Relaxed point defects in Zn3SSe2 (Imm2)

Each is one defect in a periodic cell, named by the atoms that it adds and removes. Nearby atoms may have rearranged, and its site needn't be the most stable one. Unless it was free, the lattice is the bulk crystal's, which may come from another functional.

Li in place of one Zn atom (LiS16Se32Zn47, charge -1), relaxed in r2SCAN+rVV10:
96
Lattice="7.8484 0 -11.0878 7.8484 0 11.0878 7.8484 -11.7759 0" pbc="T T T"
S 7.849 -0.016 -11.068
Zn 11.774 -5.888 -9.562
Se 13.744 -9.824 -8.288
S 13.678 -5.889 -8.281
Se 9.811 -1.957 -8.283
Zn 13.713 -7.754 -6.961
Zn 9.81 -4 -6.937
Zn 13.734 -11.77 -6.826
Zn 17.658 -11.769 -6.826
Se 11.765 -7.847 -5.494
Se 15.697 -7.84 -5.529
Se 7.848 -3.933 -5.499
Se 11.764 -3.929 -5.496
S 3.925 0 -5.531
S 7.849 -0.001 -5.532
S 11.773 0 -5.532
Zn 11.769 -9.893 -4.169
Zn 15.698 -9.874 -4.188
Zn 7.85 -1.883 -4.164
Zn 11.768 -1.883 -4.171
Zn 15.697 -5.888 -4.064
Zn 7.849 -5.888 -4.027
Zn 11.767 -5.887 -4.038
S 13.741 -5.888 -2.759
S 17.653 -5.889 -2.759
Se 9.813 -9.836 -2.738
Se 13.74 -9.829 -2.743
Se 17.656 -9.828 -2.744
S 5.885 -5.888 -2.749
S 9.813 -5.888 -2.749
Se 5.885 -1.94 -2.738
Se 9.814 -1.939 -2.739
Se 13.739 -1.947 -2.743
Zn 9.772 -7.785 -1.383
Zn 13.725 -7.78 -1.405
Zn 17.669 -7.781 -1.403
Zn 5.926 -3.991 -1.383
Zn 9.773 -3.99 -1.384
Zn 13.725 -3.995 -1.404
Zn 13.738 -11.774 -1.268
Zn 17.656 -11.774 -1.268
Zn 1.96 -0.002 -1.268
Zn 13.738 -0.002 -1.268
S 15.697 -11.759 0.019
Se 7.849 -7.827 0.036
Se 11.771 -7.835 0.027
Se 15.697 -7.834 0.022
Se 19.624 -7.835 0.027
Se 3.927 -3.94 0.028
Se 7.85 -3.948 0.035
Se 11.771 -3.941 0.027
Se 15.697 -3.942 0.022
S 3.925 0 0.021
S 11.773 0 0.019
Zn 7.85 -9.852 1.322
Zn 7.848 -1.924 1.322
Zn 11.764 -9.875 1.37
Zn 15.697 -9.876 1.371
Zn 19.631 -9.876 1.367
Zn 3.934 -1.9 1.37
Zn 11.764 -1.9 1.367
Zn 15.697 -1.9 1.371
Zn 11.771 -5.888 1.526
Zn 15.697 -5.888 1.499
Li 7.846 -5.887 1.561
Se 9.802 -9.822 2.801
Se 13.735 -9.819 2.805
Se 17.661 -9.819 2.804
S 9.867 -5.886 2.806
S 13.753 -5.887 2.793
S 17.641 -5.889 2.794
Se 5.895 -1.954 2.802
Se 9.803 -1.952 2.8
Se 13.734 -1.957 2.804
Zn 9.832 -7.75 4.126
Zn 5.865 -4.026 4.128
Zn 9.833 -4.023 4.127
Zn 13.736 -7.776 4.15
Zn 17.66 -7.777 4.151
Zn 13.734 -3.999 4.15
Zn 5.888 -0.006 4.262
Zn 9.812 -0.006 4.262
Se 11.781 -7.847 5.592
Se 15.697 -7.843 5.589
Se 7.849 -3.936 5.559
Se 11.78 -3.929 5.594
S 7.849 0.001 5.556
Zn 11.778 -9.892 6.917
Zn 15.697 -9.893 6.924
Zn 7.848 -1.902 6.9
Zn 11.777 -1.883 6.919
Zn 11.779 -5.889 7.05
Se 13.732 -9.836 8.349
Se 9.806 -1.947 8.344
Zn 13.774 -7.786 9.704
Zn 9.821 -3.996 9.683
